Relaxed structures from a DFT study of a vacancy of In next to a vacancy of O in InGaZnO4 (P2/m)

They can include metastable forms and reference structures, such as a clean host or a free molecule. Learned potentials proposed many of the starting structures, and made any amorphous part.

A periodic cell (Ga24In23O95Zn24, charge +1, net moment 2 μB), relaxed in HSE06:
166
Lattice="-6.6269 -7.6318 8.5523 -6.6422 7.5823 -8.6074 -3.3892 -9.5682 -8.6349" pbc="T T T"
Zn -10.087 -2.015 -17.015
O -9.973 -1.934 -14.933
Ga -8.354 -2.917 -14.624
O -13.342 -5.798 -12.828
O -6.729 -5.711 -12.833
O -10 -5.766 -12.686
O -8.383 -2.902 -12.736
O -10.002 -0.092 -12.708
O -8.326 2.768 -12.686
O -11.634 -2.91 -12.618
In -11.68 -4.854 -11.662
In -8.362 -4.836 -11.647
In -10.007 -1.979 -11.551
In -6.693 -1.936 -11.632
In -8.315 0.907 -11.607
O -11.71 -6.782 -10.706
O -6.723 -3.862 -10.66
O -8.325 -6.77 -10.587
O -8.346 -1.012 -10.615
O -10.008 -3.906 -10.53
Zn -11.694 -6.759 -8.716
Zn -5.043 -6.722 -8.733
Zn -6.68 -3.877 -8.674
Ga -8.362 -6.753 -8.64
Ga -10.019 -3.914 -8.587
Ga -11.663 -1.029 -8.571
Zn -8.318 -1.002 -8.632
Ga -5.023 -0.995 -8.608
Ga -6.671 1.865 -8.599
Ga -6.713 -9.594 -8.455
O -13.43 -7.747 -8.51
O -6.747 -7.716 -8.403
O -8.391 -4.88 -8.424
O -10.042 -2.019 -8.411
O -9.968 -7.654 -8.328
O -11.627 -4.83 -8.326
O -4.976 -4.802 -8.292
O -6.601 -1.937 -8.28
O -8.271 0.95 -8.263
O -6.704 3.737 -8.344
O -13.442 -9.636 -6.527
O -15.094 -6.83 -6.55
O -8.385 -6.771 -6.454
O -10.04 -3.934 -6.48
O -11.655 -1.032 -6.468
O -9.97 -9.55 -6.368
O -6.718 -9.614 -6.444
O -11.632 -6.725 -6.377
O -13.273 -3.869 -6.401
O -3.392 -3.875 -6.447
O -8.233 -0.968 -6.356
O -5.028 -1.022 -6.409
O -6.693 1.846 -6.393
O -8.351 4.73 -6.435
O -4.928 -6.701 -6.343
O -6.599 -3.84 -6.331
O -9.924 1.878 -6.274
O -4.937 4.82 -6.329
Ga -10 -7.666 -6.163
Ga -11.659 -4.834 -6.16
Zn -11.707 -10.515 -6.111
Ga -8.363 -10.518 -6.134
Zn -13.356 -7.699 -6.107
Zn -8.323 -4.832 -6.069
Ga -4.982 -4.802 -6.126
Zn -9.946 -1.986 -6.129
Ga -6.628 -1.952 -6.149
Ga -8.289 0.918 -6.129
Zn -4.986 0.923 -6.06
Zn -6.646 3.79 -6.054
Zn -6.676 -7.647 -6.035
Ga -3.365 -7.645 -5.965
Zn -5.047 -10.55 -5.944
O -13.124 -2.021 -4.26
O -10.004 -13.255 -4.169
O -8.336 -10.486 -4.209
O -10.001 -7.663 -4.221
O -11.652 -4.828 -4.228
O -4.983 -4.806 -4.177
O -6.645 -1.958 -4.199
O -3.435 -1.998 -4.182
O -8.314 0.895 -4.185
O -11.666 -10.477 -4.124
O -13.315 -7.676 -4.118
O -6.636 -7.653 -4.061
O -8.286 -4.815 -4.086
O -9.854 -2.005 -4.148
O -4.949 0.911 -4.051
O -11.724 0.85 -4.004
In -11.543 -1.119 -3.262
In -3.277 1.919 -3.188
In -11.689 -12.385 -3.137
In -8.343 -12.394 -3.117
In -10.005 -9.553 -3.105
In -11.661 -6.704 -3.119
In -8.33 -6.716 -3.079
In -9.973 -3.895 -3.101
In -6.651 -3.86 -3.076
In -13.348 -3.799 -3.121
In -8.296 -1.006 -3.074
In -5.044 -0.988 -3.078
In -9.973 1.853 -3.094
In -6.637 1.878 -3.073
In -6.679 -9.557 -3.029
In -5.02 -6.7 -3.014
In -3.305 -3.875 -2.987
O -11.71 -14.318 -2.166
O -8.382 -14.33 -2.076
O -6.714 -11.487 -2.073
O -8.362 -8.619 -2.073
O -10.006 -5.786 -2.087
O -11.631 -2.916 -2.113
O -4.999 -2.878 -2.074
O -6.667 -0.04 -2.061
O -10.012 -11.456 -1.997
O -11.648 -8.609 -1.982
O -13.28 -5.767 -1.977
O -3.375 -5.79 -2.02
O -8.303 -2.905 -1.963
O -9.997 -0.073 -2.037
O -5.022 -8.603 -1.907
O -6.663 -5.739 -1.94
O -1.713 -3.066 -1.89
O -3.469 0.054 -1.843
Ga -8.407 -14.38 -0.115
Ga -10.012 -11.505 -0.064
Zn -6.695 -11.485 -0.074
Zn -8.299 -8.59 -0.087
Zn -9.975 -5.759 -0.102
Zn -11.638 -2.9 -0.133
Zn -4.987 -2.868 -0.077
Ga -10.022 -0.053 -0.082
Zn -6.66 -0.021 -0.067
O -9.99 -15.341 -0.035
Ga -6.671 -5.739 0.006
Zn -3.348 -5.74 -0.043
Ga -8.335 -2.885 -0.025
Ga -1.693 -2.905 -0.036
O -8.422 -12.506 0.127
O -11.634 -0.951 0.109
O -8.398 -0.994 0.148
O -1.722 -0.992 0.094
O -10.036 -9.608 0.168
O -11.694 -6.753 0.189
O -5.065 -6.721 0.206
O -6.709 -3.848 0.191
O -6.618 -9.541 0.299
O -8.268 -6.655 0.3
O -9.934 -3.817 0.287
O -4.942 -0.932 0.333
O -3.304 -3.806 0.37
O -8.357 -2.873 2.112
O -8.224 -8.549 2.238
O -6.671 -5.735 2.15
Zn -9.914 -9.551 2.35
O -9.903 -5.7 2.266
O -4.911 -2.813 2.285
Ga -9.951 -3.809 2.409
Zn -8.332 -12.458 2.499
Ga -6.627 -9.55 2.48
Ga -8.27 -6.671 2.493
Zn -4.998 -6.686 2.538
Zn -6.643 -3.783 2.478
Ga -3.304 -3.802 2.466
O -8.243 -6.547 4.382
In -6.679 -5.583 5.378

A periodic cell (Ga24In23O95Zn24, charge +2, net moment 1 μB), relaxed in HSE06:
166
Lattice="-6.6269 -7.6318 8.5523 -6.6422 7.5823 -8.6074 -3.3892 -9.5682 -8.6349" pbc="T T T"
O -9.928 -1.931 -14.886
Ga -8.317 -2.897 -14.691
O -13.344 -5.821 -12.832
O -6.693 -5.846 -12.763
O -9.98 -0.028 -12.797
O -10.009 -5.831 -12.705
O -11.621 -2.957 -12.707
O -8.311 -2.928 -12.729
In -11.667 -4.864 -11.698
In -8.39 -4.889 -11.704
In -10.014 -1.966 -11.724
In -8.42 0.996 -11.544
In -6.787 -2.133 -11.346
O -11.718 -6.782 -10.698
O -8.412 -0.965 -10.709
O -6.737 -4.083 -10.624
O -9.995 -3.877 -10.577
O -8.393 -6.755 -10.522
O -6.912 1.966 -10.467
O -6.483 -1.861 -9.005
Zn -11.631 -6.718 -8.716
Zn -8.321 -0.994 -8.701
Zn -10.06 -9.606 -8.638
Ga -8.365 -6.73 -8.579
Zn -5.018 -6.703 -8.628
Ga -10.016 -3.87 -8.638
Zn -6.685 -3.874 -8.643
Ga -6.713 1.868 -8.634
Ga -8.313 4.693 -8.577
Ga -6.707 -9.601 -8.544
O -13.381 -7.727 -8.443
O -6.743 -7.701 -8.397
O -8.408 -4.838 -8.392
O -10.047 -1.976 -8.42
O -9.953 -7.677 -8.272
O -11.605 -4.787 -8.329
O -4.964 -4.744 -8.276
Ga -5.045 -0.97 -8.324
O -6.684 3.754 -8.317
O -8.309 0.92 -8.249
O -6.734 -9.622 -6.484
O -15.008 -6.73 -6.512
O -8.349 -6.723 -6.46
O -10.017 -3.862 -6.456
O -3.405 -3.778 -6.462
O -11.715 -1.032 -6.482
O -6.655 1.796 -6.466
O -13.357 -9.582 -6.422
O -11.55 -6.665 -6.378
O -13.266 -3.832 -6.409
O -6.631 -3.732 -6.403
O -8.166 -1.017 -6.447
O -5.147 -1.043 -6.421
O -8.353 4.675 -6.411
O -9.98 -9.586 -6.29
Zn -13.261 -7.627 -6.33
O -4.932 -6.63 -6.344
O -9.925 1.857 -6.323
Ga -8.339 -10.568 -6.212
Zn -9.985 -1.919 -6.154
Ga -8.289 0.902 -6.166
O -4.903 4.785 -6.227
Zn -5.01 -10.535 -6.083
Ga -9.962 -7.654 -6.124
Zn -6.643 -7.671 -6.123
Ga -3.322 -7.623 -6.128
Ga -11.628 -4.787 -6.129
Zn -8.349 -4.804 -6.078
Ga -4.982 -4.745 -6.147
Zn -6.633 3.769 -6.073
Zn -11.709 -10.533 -5.998
Ga -6.694 -1.959 -5.855
Zn -3.325 -1.918 -5.93
Zn -5.033 0.935 -5.87
O -8.263 -10.618 -4.281
O -13.369 -7.319 -4.267
O -11.62 -4.633 -4.258
O -9.775 -7.724 -4.242
O -5.065 -4.737 -4.215
O -9.928 -1.808 -4.16
O -8.283 0.874 -4.217
O -10.001 -13.406 -4.106
O -6.557 -7.721 -4.146
O -1.74 -4.731 -4.068
O -11.644 0.936 -4.111
O -8.394 -4.849 -4.006
O -6.685 -1.958 -4.034
O -3.363 -1.867 -3.992
O -4.955 0.897 -3.957
O -11.699 -10.471 -3.941
O -12.449 -7.969 -3.622
In -9.872 -9.61 -3.345
In -10.038 -3.724 -3.296
In -8.22 -6.823 -3.214
In -11.644 -12.483 -3.084
In -8.331 -12.464 -3.088
In -6.625 -9.617 -3.092
In -4.998 -6.696 -3.128
In -13.272 -3.946 -3.115
In -11.666 -0.99 -3.14
In -9.962 1.853 -3.124
In -6.696 -3.877 -2.965
In -3.366 -3.805 -3.029
In -8.346 -0.964 -2.975
In -1.666 -0.999 -2.951
In -6.658 1.854 -3.023
In -4.991 -0.979 -2.882
In -3.326 1.878 -2.904
O -8.34 -8.692 -2.161
O -11.668 -14.371 -2.058
O -6.688 -11.511 -2.088
O -11.624 -2.901 -2.111
O -8.34 -14.347 -1.977
O -9.982 -11.445 -2.032
O -5.005 -8.605 -1.968
O -6.673 -5.799 -2.026
O -3.48 -5.705 -2.027
O -8.414 -2.934 -1.971
O -5.042 -2.918 -1.995
O -10.005 -0.02 -1.964
O -6.698 -0.041 -1.995
O -1.679 -2.876 -1.904
O -3.317 -0.032 -1.842
Zn -8.347 -8.601 -0.172
Zn -6.68 -11.462 -0.091
Ga -10.013 -11.441 -0.093
O -8.382 -6.652 -0.078
Ga -6.749 -5.782 -0.058
Zn -11.63 -2.886 -0.135
Zn -13.25 -0.062 -0.07
Ga -8.369 -14.317 -0.043
O -10.108 -9.537 0.013
Ga -5.046 -8.601 -0.033
O -11.687 -6.776 -0.028
Zn -3.386 -5.739 -0.044
Ga -8.374 -2.919 -0.015
Zn -5.008 -2.924 -0.008
Ga -9.979 -0.045 -0.034
O -8.426 -12.433 0.131
O -6.773 -3.902 0.146
O -5.125 -6.716 0.198
Zn -10.039 -5.786 0.189
O -8.395 -1.043 0.166
O -9.942 -15.276 0.276
O -6.658 -9.507 0.269
O -9.96 -3.863 0.297
O -3.271 -3.811 0.339
O -11.544 -0.975 0.34
O -4.951 -0.958 0.343
O -1.691 -1.006 0.252
O -6.818 -5.809 2.092
O -8.305 -8.528 2.203
O -8.366 -2.897 2.185
O -4.949 -2.899 2.232
O -9.92 -5.767 2.264
Ga -6.668 -9.54 2.435
Zn -8.338 -12.383 2.512
Zn -5.039 -6.677 2.505
Zn -6.67 -3.864 2.546
Ga -9.948 -3.826 2.517
Ga -3.306 -3.835 2.47
Ga -8.32 -6.716 2.651
O -6.698 -9.532 4.376
O -8.324 -6.71 4.506
In -6.62 -5.736 5.592
O -6.638 -7.661 6.552

A periodic cell (Ga24In23O95Zn24, charge -1), relaxed in HSE06:
166
Lattice="-6.6269 -7.6318 8.5523 -6.6422 7.5823 -8.6074 -3.3892 -9.5682 -8.6349" pbc="T T T"
Zn -10.096 -2.029 -17.01
O -9.955 -1.94 -14.927
Ga -8.347 -2.919 -14.607
O -13.347 -5.805 -12.818
O -6.725 -5.76 -12.794
O -10 -5.77 -12.69
O -8.371 -2.905 -12.725
O -9.994 -0.089 -12.726
O -8.3 2.773 -12.705
O -11.63 -2.911 -12.648
In -11.674 -4.855 -11.683
In -8.355 -4.856 -11.649
In -10.01 -1.975 -11.574
In -6.691 -1.933 -11.6
In -8.324 0.933 -11.614
O -11.702 -6.782 -10.711
O -6.729 -3.867 -10.652
O -8.359 -6.73 -10.556
O -8.363 -0.995 -10.623
O -10.011 -3.897 -10.538
Zn -11.682 -6.764 -8.723
Zn -5.038 -6.726 -8.703
Zn -6.686 -3.872 -8.662
Ga -6.749 -9.581 -8.641
Ga -8.366 -6.748 -8.628
Ga -10.023 -3.908 -8.597
Zn -8.323 -0.992 -8.637
Ga -5.021 -0.999 -8.565
Ga -6.673 1.87 -8.591
O -13.418 -7.753 -8.516
O -8.403 -4.868 -8.403
O -10.05 -2.014 -8.419
O -9.968 -7.666 -8.314
O -6.748 -7.681 -8.338
O -11.623 -4.833 -8.334
O -4.984 -4.799 -8.304
O -6.624 -1.935 -8.316
O -8.291 0.965 -8.281
O -6.686 3.742 -8.312
O -15.075 -6.828 -6.551
O -13.439 -9.636 -6.522
O -10.05 -3.922 -6.476
O -3.383 -3.893 -6.496
O -11.66 -1.027 -6.479
O -5.047 -1.007 -6.487
O -6.73 -9.606 -6.445
O -8.408 -6.754 -6.43
O -11.636 -6.719 -6.372
O -4.913 -6.7 -6.358
O -13.264 -3.862 -6.409
O -8.239 -0.962 -6.371
O -6.703 1.837 -6.415
O -8.349 4.708 -6.402
O -9.983 -9.547 -6.339
O -6.599 -3.826 -6.349
O -9.932 1.87 -6.255
O -4.921 4.817 -6.305
Ga -8.353 -10.513 -6.168
Ga -10.006 -7.671 -6.15
Zn -11.702 -10.519 -6.094
Zn -13.349 -7.701 -6.089
Zn -6.68 -7.661 -6.083
Ga -11.659 -4.83 -6.148
Zn -8.324 -4.818 -6.067
Ga -4.979 -4.796 -6.129
Zn -9.952 -1.977 -6.129
Ga -6.622 -1.94 -6.119
Ga -8.299 0.92 -6.131
Zn -6.639 3.78 -6.052
Zn -5.077 -10.542 -6
Ga -3.354 -7.646 -5.987
Zn -3.318 -1.93 -6.011
Zn -4.985 0.921 -6.047
O -13.094 -2.026 -4.264
O -10.006 -13.26 -4.165
O -8.344 -10.492 -4.214
O -10.01 -7.664 -4.206
O -11.645 -4.831 -4.219
O -5.019 -4.836 -4.206
O -6.66 -1.951 -4.202
O -8.318 0.899 -4.191
O -11.675 -10.488 -4.104
O -13.314 -7.676 -4.105
O -6.638 -7.647 -4.084
O -8.284 -4.806 -4.085
O -9.847 -2.002 -4.149
O -3.525 -2.047 -4.142
O -4.969 0.95 -4.083
O -11.72 0.844 -3.999
In -11.527 -1.12 -3.253
In -11.7 -12.411 -3.123
In -8.347 -12.392 -3.118
In -10.006 -9.562 -3.088
In -6.68 -9.554 -3.067
In -11.659 -6.706 -3.092
In -8.323 -6.714 -3.082
In -9.961 -3.892 -3.093
In -13.349 -3.794 -3.114
In -6.63 -3.838 -3.088
In -3.302 -3.769 -3.056
In -8.26 -1.01 -3.085
In -9.964 1.848 -3.094
In -6.615 1.858 -3.067
In -5.019 -6.68 -3.043
In -4.894 -0.984 -3.041
In -3.28 1.801 -3.048
O -11.686 -14.33 -2.134
O -8.379 -14.34 -2.074
O -6.704 -11.483 -2.088
O -8.351 -8.621 -2.079
O -9.996 -5.782 -2.081
O -3.382 -5.739 -2.068
O -11.623 -2.916 -2.109
O -6.66 -0.055 -2.073
O -10.011 -11.471 -1.991
O -11.647 -8.61 -1.97
O -13.279 -5.766 -1.973
O -8.31 -2.907 -1.958
O -5.041 -2.921 -2.014
O -9.983 -0.077 -2.036
O -5.022 -8.594 -1.929
O -6.668 -5.74 -1.947
O -1.683 -3.136 -1.843
O -3.536 0.103 -1.835
Ga -8.396 -14.383 -0.116
Zn -6.688 -11.482 -0.088
Zn -8.321 -8.607 -0.071
Zn -9.971 -5.756 -0.084
Zn -3.351 -5.714 -0.104
Zn -11.63 -2.902 -0.126
Zn -4.996 -2.878 -0.063
Ga -10.013 -0.059 -0.083
Zn -6.64 -0.032 -0.102
O -9.975 -15.349 0.001
Ga -10.01 -11.497 -0.037
Ga -5.025 -8.605 0.015
Ga -6.674 -5.745 -0.006
Ga -8.34 -2.888 -0.025
Ga -1.691 -2.905 -0.015
O -8.405 -12.511 0.109
O -10.034 -9.611 0.143
O -11.63 -0.951 0.098
O -11.696 -6.739 0.162
O -5.055 -6.715 0.187
O -6.731 -3.86 0.222
O -8.393 -0.999 0.161
O -1.727 -1.003 0.173
O -6.613 -9.541 0.284
O -8.262 -6.666 0.283
O -9.934 -3.809 0.286
O -3.304 -3.809 0.402
O -4.958 -0.95 0.389
O -6.669 -5.75 2.144
O -8.368 -2.877 2.14
O -8.231 -8.556 2.225
O -9.898 -5.705 2.219
O -4.918 -2.828 2.311
Zn -8.328 -12.449 2.491
Ga -6.635 -9.543 2.48
Ga -8.275 -6.681 2.5
Zn -4.999 -6.688 2.536
Ga -9.944 -3.829 2.461
Zn -6.649 -3.795 2.479
Ga -3.31 -3.811 2.47
O -8.242 -6.505 4.366
In -6.682 -5.587 5.374

A periodic cell (Ga24In23O95Zn24, charge +1, net moment 2 μB), relaxed in HSE06:
166
Lattice="-6.6269 -7.6318 8.5523 -6.6422 7.5823 -8.6074 -3.3892 -9.5682 -8.6349" pbc="T T T"
O -9.936 -1.925 -14.874
Ga -8.324 -2.891 -14.691
O -13.344 -5.821 -12.825
O -6.7 -5.834 -12.785
O -10.012 -0.021 -12.787
O -10.019 -5.826 -12.709
O -11.65 -2.932 -12.698
O -8.321 -2.927 -12.73
In -11.676 -4.85 -11.696
In -8.392 -4.892 -11.707
In -10.029 -1.962 -11.721
In -8.44 0.994 -11.546
In -6.791 -2.132 -11.356
O -11.718 -6.782 -10.708
O -8.416 -0.967 -10.716
O -6.733 -4.083 -10.635
O -10 -3.877 -10.587
O -8.384 -6.763 -10.546
O -6.933 1.963 -10.461
O -6.476 -1.856 -9.021
Zn -11.634 -6.721 -8.726
Zn -5.025 -6.714 -8.664
Zn -6.673 -3.873 -8.651
Zn -8.319 -1.005 -8.702
Zn -10.049 -9.605 -8.643
Ga -6.696 -9.583 -8.566
Ga -8.358 -6.73 -8.598
Ga -10.016 -3.876 -8.635
Ga -6.705 1.864 -8.631
Ga -8.308 4.704 -8.592
O -13.392 -7.723 -8.448
O -6.737 -7.697 -8.426
O -11.61 -4.795 -8.362
O -8.398 -4.838 -8.423
O -10.034 -1.983 -8.441
O -9.953 -7.672 -8.295
O -4.96 -4.767 -8.294
Ga -5.038 -0.965 -8.332
O -6.692 3.752 -8.311
O -8.297 0.904 -8.244
O -6.731 -9.59 -6.477
O -15.024 -6.736 -6.509
O -8.353 -6.718 -6.502
O -10.021 -3.88 -6.508
O -3.408 -3.799 -6.466
O -11.686 -1.063 -6.463
O -6.656 1.796 -6.464
O -13.365 -9.574 -6.414
O -11.553 -6.669 -6.392
O -13.266 -3.852 -6.42
O -6.606 -3.721 -6.437
O -8.176 -1.032 -6.431
O -5.146 -1.039 -6.431
O -8.348 4.693 -6.401
O -9.974 -9.592 -6.327
Zn -13.271 -7.619 -6.335
O -4.954 -6.638 -6.332
O -9.902 1.866 -6.316
Ga -8.325 -10.549 -6.208
Ga -8.28 0.891 -6.16
O -4.908 4.793 -6.246
Zn -5.018 -10.52 -6.077
Ga -9.957 -7.658 -6.149
Zn -6.672 -7.65 -6.062
Ga -3.34 -7.622 -6.12
Ga -11.624 -4.795 -6.121
Zn -8.337 -4.797 -6.09
Ga -4.987 -4.756 -6.142
Zn -9.975 -1.965 -6.082
Zn -6.636 3.771 -6.074
Zn -11.708 -10.522 -6.007
Ga -6.685 -1.96 -5.855
Zn -3.329 -1.932 -5.945
Zn -5.007 0.948 -5.906
O -8.27 -10.601 -4.273
O -9.767 -7.751 -4.283
O -13.38 -7.308 -4.27
O -11.619 -4.616 -4.265
O -5.056 -4.739 -4.207
O -13.324 -1.972 -4.228
O -8.285 0.856 -4.214
O -9.989 -13.392 -4.114
O -6.647 -7.658 -4.084
O -8.302 -4.782 -4.083
O -1.741 -4.735 -4.066
O -9.917 -1.911 -4.099
O -11.611 0.9 -4.104
O -6.66 -1.949 -4.037
O -3.369 -1.878 -4.006
O -4.961 0.895 -3.981
O -11.701 -10.465 -3.949
O -12.46 -7.96 -3.628
In -9.88 -9.598 -3.332
In -10.019 -3.861 -3.151
In -11.646 -12.485 -3.104
In -8.332 -12.458 -3.086
In -6.659 -9.575 -3.077
In -8.356 -6.731 -3.121
In -5.043 -6.686 -3.1
In -13.266 -3.954 -3.11
In -11.645 -1.031 -3.129
In -9.958 1.845 -3.117
In -6.682 -3.873 -2.96
In -3.362 -3.804 -3.025
In -8.343 -0.992 -2.975
In -1.66 -0.99 -3.011
In -6.657 1.85 -3.033
In -3.314 1.872 -2.967
In -4.985 -0.974 -2.891
O -11.661 -14.386 -2.099
O -6.701 -11.492 -2.091
O -8.379 -8.67 -2.115
O -11.644 -2.914 -2.074
O -8.352 -14.357 -1.992
O -9.99 -11.444 -2.035
O -5.015 -8.597 -1.961
O -3.492 -5.704 -2.019
O -5.029 -2.911 -1.989
O -9.994 -0.03 -1.957
O -6.694 -0.041 -1.999
O -6.686 -5.776 -1.944
O -8.353 -2.916 -1.925
O -1.679 -2.861 -1.914
O -3.3 -0.026 -1.871
Ga -8.383 -14.324 -0.06
Ga -10.017 -11.453 -0.096
Zn -6.68 -11.468 -0.093
Zn -8.336 -8.617 -0.14
Zn -11.628 -2.885 -0.106
Zn -13.255 -0.056 -0.104
O -10.106 -9.551 0.036
Ga -5.024 -8.612 -0.022
O -11.673 -6.77 -0.026
Zn -9.996 -5.765 0.018
Ga -6.699 -5.77 -0.001
Zn -3.364 -5.741 -0.038
Ga -8.345 -2.903 0.012
Zn -4.986 -2.911 -0.006
Ga -9.979 -0.043 -0.033
O -8.428 -12.443 0.118
O -8.313 -6.684 0.231
O -5.084 -6.732 0.227
O -6.741 -3.886 0.211
O -8.391 -1.023 0.194
O -9.955 -15.278 0.274
O -6.635 -9.516 0.275
O -9.938 -3.845 0.311
O -3.256 -3.811 0.34
O -11.553 -0.959 0.34
O -1.69 -0.997 0.254
O -4.927 -0.946 0.33
O -6.738 -5.788 2.147
O -8.288 -8.58 2.225
O -9.933 -5.749 2.227
O -8.361 -2.886 2.195
O -4.919 -2.873 2.239
Ga -6.651 -9.561 2.443
Zn -8.339 -12.391 2.515
Ga -8.31 -6.714 2.501
Zn -5 -6.7 2.517
Ga -9.949 -3.835 2.483
Zn -6.649 -3.842 2.537
Ga -3.292 -3.827 2.477
O -8.321 -6.713 4.416
In -6.623 -5.753 5.521
O -6.641 -7.661 6.522

A periodic cell (Ga24In23O95Zn24, charge +2, net moment 1 μB), relaxed in HSE06:
166
Lattice="-6.6269 -7.6318 8.5523 -6.6422 7.5823 -8.6074 -3.3892 -9.5682 -8.6349" pbc="T T T"
Zn -10.083 -2.011 -17.026
O -9.969 -1.939 -14.94
Ga -8.36 -2.919 -14.597
O -13.339 -5.803 -12.835
O -6.735 -5.703 -12.832
O -9.992 -5.766 -12.687
O -8.393 -2.907 -12.715
O -10.008 -0.1 -12.694
O -8.302 2.771 -12.714
O -11.626 -2.908 -12.628
In -11.677 -4.859 -11.699
In -8.365 -4.839 -11.629
In -6.693 -1.942 -11.62
In -8.313 0.897 -11.607
In -10.014 -1.986 -11.531
O -11.71 -6.76 -10.692
O -8.326 -6.772 -10.585
O -6.724 -3.864 -10.65
O -8.352 -1.017 -10.607
O -10.04 -3.919 -10.505
Zn -11.696 -6.763 -8.709
Zn -5.043 -6.723 -8.73
Zn -6.68 -3.879 -8.666
Ga -8.362 -6.756 -8.641
Ga -10.025 -3.91 -8.573
Ga -11.656 -1.023 -8.569
Zn -8.314 -0.997 -8.626
Ga -5.023 -0.99 -8.598
Ga -6.672 1.868 -8.592
Ga -6.711 -9.593 -8.46
O -13.426 -7.748 -8.5
O -6.746 -7.715 -8.398
O -8.402 -4.882 -8.426
O -10.047 -2.018 -8.397
O -6.705 3.742 -8.365
O -9.97 -7.65 -8.33
O -4.967 -4.801 -8.288
O -6.601 -1.938 -8.277
O -8.274 0.954 -8.268
O -11.685 -4.801 -8.236
O -13.451 -9.65 -6.525
O -15.103 -6.859 -6.548
O -8.384 -6.774 -6.452
O -10.009 -3.932 -6.479
O -11.635 -0.983 -6.472
O -9.971 -9.563 -6.371
O -6.715 -9.615 -6.444
O -11.617 -6.76 -6.373
O -3.4 -3.864 -6.444
O -8.23 -0.959 -6.356
O -5.029 -1.012 -6.417
O -6.692 1.854 -6.406
O -8.346 4.727 -6.436
O -4.92 -6.705 -6.349
O -13.244 -3.864 -6.311
O -6.595 -3.837 -6.337
O -9.921 1.885 -6.28
O -4.943 4.829 -6.339
Ga -8.36 -10.523 -6.151
Ga -9.981 -7.693 -6.154
Ga -6.626 -1.947 -6.152
Zn -11.71 -10.519 -6.106
Zn -13.357 -7.722 -6.102
Ga -11.558 -4.899 -6.136
Zn -8.295 -4.841 -6.064
Ga -4.986 -4.804 -6.129
Zn -9.937 -1.974 -6.127
Ga -8.287 0.926 -6.129
Zn -4.988 0.932 -6.06
Zn -6.642 3.793 -6.056
Zn -5.043 -10.553 -5.96
Zn -6.671 -7.649 -6.046
Ga -3.376 -7.665 -5.948
O -13.099 -2.086 -4.32
O -10.012 -13.263 -4.17
O -8.338 -10.484 -4.219
O -9.992 -7.672 -4.212
O -11.652 -4.841 -4.24
O -4.977 -4.807 -4.183
O -9.856 -2.006 -4.152
O -6.642 -1.955 -4.205
O -3.429 -1.992 -4.188
O -8.312 0.909 -4.186
O -11.664 -10.477 -4.115
O -13.315 -7.682 -4.115
O -6.631 -7.644 -4.068
O -8.285 -4.815 -4.086
O -4.949 0.915 -4.054
O -11.743 0.84 -3.986
In -11.538 -1.122 -3.262
In -8.347 -12.396 -3.157
In -3.279 1.923 -3.19
In -11.693 -12.386 -3.136
In -10 -9.559 -3.094
In -6.68 -9.551 -3.074
In -11.657 -6.72 -3.108
In -8.326 -6.715 -3.074
In -9.961 -3.89 -3.094
In -6.648 -3.855 -3.082
In -13.346 -3.818 -3.087
In -8.291 -1.001 -3.082
In -5.041 -0.982 -3.082
In -9.969 1.856 -3.086
In -6.636 1.88 -3.065
In -5.021 -6.698 -3.006
In -3.306 -3.87 -3.001
O -11.719 -14.31 -2.162
O -8.367 -14.306 -2.071
O -6.714 -11.483 -2.103
O -8.343 -8.628 -2.066
O -10.01 -5.782 -2.093
O -11.638 -2.912 -2.128
O -4.995 -2.875 -2.084
O -6.664 -0.037 -2.063
O -9.992 -11.465 -1.988
O -11.643 -8.616 -1.974
O -13.281 -5.77 -1.982
O -3.363 -5.782 -2.034
O -8.302 -2.899 -1.97
O -9.985 -0.066 -2.046
O -5.046 -8.619 -1.892
O -6.662 -5.733 -1.948
O -1.716 -3.059 -1.906
O -3.468 0.058 -1.844
Zn -6.713 -11.49 -0.174
O -9.985 -15.338 -0.072
Ga -8.4 -14.386 -0.118
Ga -10.01 -11.499 -0.063
Zn -8.304 -8.581 -0.09
Zn -9.976 -5.75 -0.103
Zn -3.347 -5.734 -0.051
Zn -11.638 -2.891 -0.132
Zn -4.987 -2.866 -0.089
Ga -10.021 -0.057 -0.089
Zn -6.662 -0.021 -0.071
Ga -6.671 -5.729 -0.002
Ga -8.336 -2.879 -0.029
Ga -1.693 -2.901 -0.047
O -8.399 -0.99 0.147
O -1.719 -0.991 0.092
O -11.635 -0.945 0.06
O -8.392 -12.494 0.188
O -10.028 -9.605 0.173
O -11.692 -6.747 0.182
O -5.068 -6.718 0.183
O -6.709 -3.84 0.184
O -8.266 -6.65 0.285
O -9.937 -3.808 0.276
O -4.94 -0.932 0.334
O -6.616 -9.591 0.385
O -3.303 -3.8 0.361
O -6.67 -5.726 2.139
O -8.36 -2.871 2.109
O -8.241 -8.507 2.236
O -9.909 -5.683 2.259
O -4.909 -2.817 2.29
Zn -9.921 -9.538 2.351
Ga -9.956 -3.796 2.411
Zn -8.411 -12.516 2.496
Ga -6.627 -9.422 2.457
Ga -8.28 -6.63 2.498
Zn -6.646 -3.776 2.474
Ga -3.3 -3.799 2.453
Zn -4.992 -6.643 2.554
O -8.24 -6.538 4.385
In -6.684 -5.579 5.408
